Relaxed surfaces of Zr3RhNiRuIn3 (P-6)

Miller indices refer to the conventional cell with roughly a = 7.6 Å, c = 3.4 Å. A slab's termination, or an adsorbate's site, needn't be the most stable one. Unless it was free, the lattice is the bulk crystal's, which may come from another functional.

A (11-21) slab (15 In, 5 Ni, 5 Rh, 5 Ru and 15 Zr atoms), relaxed in r2SCAN with the first 14 atoms held:
45
Lattice="8.285 0 0 -2.0991 8.0147 0 0 0 26.3086" pbc="T T F"
Zr 0.544 7.305 11.056
Ru 6.867 5.319 11.27
Ni 3.406 7.991 11.27
Rh 2.724 3.53 12.526
In 1 1.456 12.672
In 2.517 6.177 13.025
In 5.338 3.84 13.137
Zr 5.524 6.996 13.066
Zr 0.006 4.303 13.456
Zr 4.006 1.056 13.569
Ni 6.867 1.741 13.783
Ru -0.056 7.084 13.783
Rh 4.087 5.295 15.039
In 2.362 3.221 15.185
In 4.429 5.855 7.449
Rh 6.155 7.896 7.761
In 2.676 0.211 7.879
In -0.319 2.597 7.902
Zr 2.874 3.3 8.167
Zr 5.558 0.516 8.626
Zr -1.035 5.588 8.612
Ru 5.441 3.509 8.821
Ni 2.149 6.245 8.863
Rh 1.445 1.764 9.943
In 5.848 7.756 10.306
In 1.128 4.395 10.476
Zr 4.155 5.189 10.528
In 4.003 2.045 10.681
Zr 6.924 2.542 10.953
In 3.88 7.928 15.5
In 6.696 5.607 15.602
Zr 0.665 0.744 15.672
Zr 1.368 6.102 15.994
Zr 5.435 2.814 16.112
Ru 3.42 0.881 16.336
Ni 0.028 3.565 16.493
Rh 5.496 7.086 17.493
Zr 2.175 2.672 17.968
In 3.826 5.101 18.028
Zr 4.882 0.005 18.308
In 7.534 1.611 18.414
Zr 6.952 4.615 18.372
Ni 1.206 5.35 18.35
In -0.292 7.573 18.438
Ru 4.969 2.638 18.546

A (11-21) slab (30 In, 10 Ni, 10 Rh, 10 Ru and 30 Zr atoms), relaxed in r2SCAN with the first 30 atoms held:
90
Lattice="8.285 0 0 4.1983 16.0293 0 0 0 27.5652" pbc="T T F"
Rh 4.824 4.485 12.526
Rh 6.923 12.499 12.526
In 3.254 6.678 12.672
In 5.353 14.693 12.672
In 7.437 4.015 13.025
In 9.536 12.029 13.025
Zr 7.467 0.899 13.066
In 4.461 1.878 13.137
Zr 9.566 8.913 13.066
In 6.561 9.893 13.137
Zr 6.26 6.918 13.456
Zr 8.36 14.933 13.456
Zr 2.105 3.872 13.569
Zr 4.205 11.887 13.569
Ni 2.043 0.931 13.783
Ru 8.966 6.274 13.783
Ni 4.143 8.945 13.783
Ru 11.065 14.288 13.783
Rh 6.186 2.72 15.039
Rh 8.285 10.734 15.039
In 4.616 4.913 15.185
In 6.715 12.928 15.185
In 8.799 2.25 15.538
In 10.898 10.264 15.538
Zr 2.643 7.149 15.579
Zr 4.743 15.163 15.579
In 5.824 0.113 15.65
In 7.923 8.128 15.65
Zr 7.623 5.153 15.969
Zr 9.722 13.168 15.969
In 6.613 2.363 7.44
Rh 8.174 0.213 7.703
In 8.784 10.166 7.654
In 3.738 13.556 7.755
In 6.762 15.704 7.891
In 1.648 5.581 7.99
In 4.368 7.746 7.958
Zr 4.532 4.458 8.195
Zr 6.618 12.421 8.16
Zr 1.207 2.583 8.568
Zr 3.443 10.769 8.615
Zr 9.859 15.67 8.589
Zr 7.399 7.484 8.657
Ru 4.083 1.898 8.807
Ru 6.17 9.926 8.805
Ni 7.626 4.436 8.904
Ni 9.706 12.419 8.852
In 10.153 8.417 9.942
Rh 5.508 14.186 9.912
Rh 3.44 6.185 10.049
In 8.128 0.432 10.275
Zr 6.054 2.685 10.52
In 8.149 13.839 10.453
In 6.039 5.78 10.556
Zr 8.148 10.705 10.566
In 3.047 3.619 10.693
In 5.179 11.658 10.733
Zr 2.798 0.669 10.929
Zr 9.038 5.671 11.015
Zr 4.832 8.719 10.958
Zr 11.126 13.661 10.983
Ni 8.883 2.805 11.13
Ni 10.988 10.75 11.146
Ru 5.5 0.022 11.227
Ru 7.575 8.047 11.22
Zr 3.465 2.059 16.097
Zr 5.584 10.093 16.184
Ru 4.134 12.535 16.202
Ru 2.091 4.472 16.322
Ni 5.565 7.036 16.506
Ni 7.654 15.121 16.455
Rh 7.558 0.884 17.527
Rh 9.689 8.839 17.517
In 8.239 11.014 17.942
Zr 4.125 5.214 17.962
Zr 6.084 13.128 18.047
In 6.056 2.993 18.052
In 1.762 0.314 18.293
Zr 9.143 3.281 18.314
Ni 7.014 5.412 18.347
Ni 9.009 13.505 18.319
Zr 4.76 0.129 18.395
In 9.519 6.325 18.438
Zr 6.932 8.11 18.429
In 3.882 8.322 18.351
Zr 3.121 11.402 18.35
Ru 3.387 2.519 18.545
In 11.542 14.428 18.528
Ru 5.67 10.357 18.662
Rh 4.649 12.608 20

A (10-10) slab (6 In, 2 Ni, 2 Rh, 2 Ru and 6 Zr atoms), relaxed in r2SCAN with the first 6 atoms held:
18
Lattice="3.3595 0 0 0 7.5733 0 0 0 26.4336" pbc="T T F"
Zr 0 2.974 12.179
Rh 0 0 12.277
In 1.68 5.46 12.375
In 1.68 1.141 14.059
Ni 1.68 3.787 14.463
Zr 0 6.172 14.902
In 1.68 4.801 7.312
Ni 1.68 7.33 8.156
Zr 0 2.39 8.435
Zr 0 6.015 9.698
Ru 1.68 3.749 10.051
In 1.68 0.965 10.453
Zr 0 2.214 16.445
Ru 1.68 7.517 16.694
In 1.68 4.712 16.906
Zr 0 6.651 18.545
Rh 0 3.581 18.641
In 1.68 1.524 19.303

A (10-11) slab (12 In, 4 Ni, 4 Rh, 4 Ru and 12 Zr atoms), relaxed in r2SCAN with the first 14 atoms held:
36
Lattice="7.5733 0 0 3.7867 7.369 0 0 0 26.6171" pbc="T T F"
In 2.645 5.018 11.258
Ni 7.573 4.657 11.442
Rh 0 0 11.941
Zr 4.6 0.087 11.896
Ru 3.787 2.712 12.439
In 6.601 2.438 12.579
Zr 5.188 5.033 13.137
In 2.113 0.679 13.48
Zr 9.145 3.78 13.779
In 10.219 6.549 14.248
Ni 7.573 6.189 14.432
Rh 7.573 1.532 14.931
Zr 4.6 1.619 14.886
Ru 3.787 4.243 15.429
In 5.965 4.948 7.582
Zr 1.693 0.634 8.009
In 2.802 3.511 8.192
Ni 7.756 3.254 8.756
Zr 8.438 5.805 9
Rh 3.82 5.874 8.978
In 6.486 0.944 9.226
Ru 3.696 1.103 9.517
Zr 5.183 3.466 10.169
In 5.907 6.465 10.558
Zr 1.54 2.205 10.789
In 6.614 3.972 15.485
Zr 5.186 6.577 16.113
In 2.101 2.318 16.481
Zr 9.045 5.386 16.754
Ni 3.596 0.304 17.293
In 6.202 0.73 17.511
Rh 7.478 3.094 17.834
Zr 4.715 3.382 17.75
Ru 3.993 5.981 18.254
Zr 1.364 0.729 18.828
In 6.713 5.469 18.771

A (20-21) slab (15 In, 5 Ni, 5 Rh, 5 Ru and 15 Zr atoms), relaxed in r2SCAN with the first 16 atoms held:
45
Lattice="7.5733 0 0 3.7867 9.3894 0 0 0 26.0987" pbc="T T F"
In 2.113 1.134 11.559
Zr 5.188 7.556 12.193
Ru 3.787 5.133 12.271
In 6.601 4.919 12.491
Zr 4.6 2.473 12.592
Rh 7.573 2.404 12.662
In 10.219 9.347 12.764
Ni 7.573 9.064 13.053
Zr 9.145 6.573 13.201
In 2.113 3.538 13.905
Zr 1.402 0.571 14.54
Ru 3.787 7.537 14.618
In 6.601 7.323 14.837
Zr 4.6 4.877 14.938
Rh 7.573 4.808 15.009
In 6.432 2.362 15.11
Zr 5.189 2.551 7.711
In 2.624 4.286 7.696
In 10.374 9.203 7.713
Ru 3.894 0.37 7.85
Rh 3.672 6.668 8.045
Zr 8.334 6.643 8.185
Zr 1.607 1.668 8.583
Ni 7.634 4.222 8.608
In 5.823 8.044 8.976
Zr 5.093 5.137 9.736
Ru 3.778 2.655 9.907
In 6.585 2.456 10.227
Rh 3.84 9.361 10.296
Zr 8.338 9.371 10.275
In 10.245 6.955 10.467
Ni 7.577 6.561 10.576
Zr 9.154 4.148 10.811
Zr 9.042 9.064 15.483
Ni 3.761 2.15 15.583
In 9.614 6.006 16.375
Zr 1.382 3.007 16.84
Ru 7.547 0.616 16.919
Zr 4.608 7.425 17.149
Ni 3.869 4.316 17.252
Rh 7.439 7.288 17.325
In 2.766 0.417 17.542
Zr 5.306 2.157 17.692
In 6.486 4.848 17.67
In 9.473 8.552 18.481

A (12-31) slab (18 In, 6 Ni, 6 Rh, 6 Ru and 18 Zr atoms), relaxed in r2SCAN with the first 22 atoms held:
54
Lattice="8.285 0 0 0.7369 10.0974 0 0 0 27.3006" pbc="T T F"
In 5.923 7.346 11.433
Rh 5.561 4.67 11.489
Ni 8.341 8.425 11.822
In 2.947 5.249 11.856
In 7.13 2.581 12.177
Zr 8.279 5.523 12.347
Zr 4.124 2.544 12.996
Zr 0.818 0.515 13.114
Ru 1.418 3.25 13.152
In 4.56 9.681 13.428
Rh 4.198 7.005 13.484
Ni 6.242 0.662 13.817
In 1.585 7.584 13.85
In 5.768 4.916 14.172
Zr 6.916 7.858 14.342
Zr 2.761 4.879 14.991
Zr 7.741 2.85 15.109
Ru 8.341 5.585 15.146
In 2.461 1.919 15.422
Rh 2.836 9.34 15.479
Ni 4.879 2.997 15.811
In 8.508 9.919 15.845
Rh 0.774 9.833 7.774
In 5.73 0.575 7.958
In 2.401 7.751 7.988
Zr 2.572 0.544 8.533
In 7.371 5.051 9.189
Zr 7.871 7.997 9.205
Ru 4.852 8.649 9.244
Zr 4.425 5.947 9.254
Rh 6.888 2.457 9.544
In 4.234 2.911 9.68
Ni 1.365 6.222 9.981
In 0.12 0.36 10.287
Zr 1.283 3.194 10.397
Zr 5.444 0.2 11.042
Ru 2.736 0.919 11.134
Zr 2.929 8.262 11.098
In 4.38 7.308 16.096
Zr 4.835 0.189 16.315
Zr 1.351 7.215 16.91
Zr 6.238 5.2 17.063
Ru 6.915 7.938 17.1
Rh 0.806 1.551 17.457
In 0.958 4.252 17.663
Ni 3.466 5.447 17.767
Zr 3.646 2.811 18.007
In 6.61 2.307 18.165
In 3.03 9.695 18.478
Ru 4.99 0.109 18.813
Zr 8.175 9.523 18.783
Zr 5.029 7.485 18.926
Ni 2.164 7.237 19.153
In 7.905 6.444 19.43
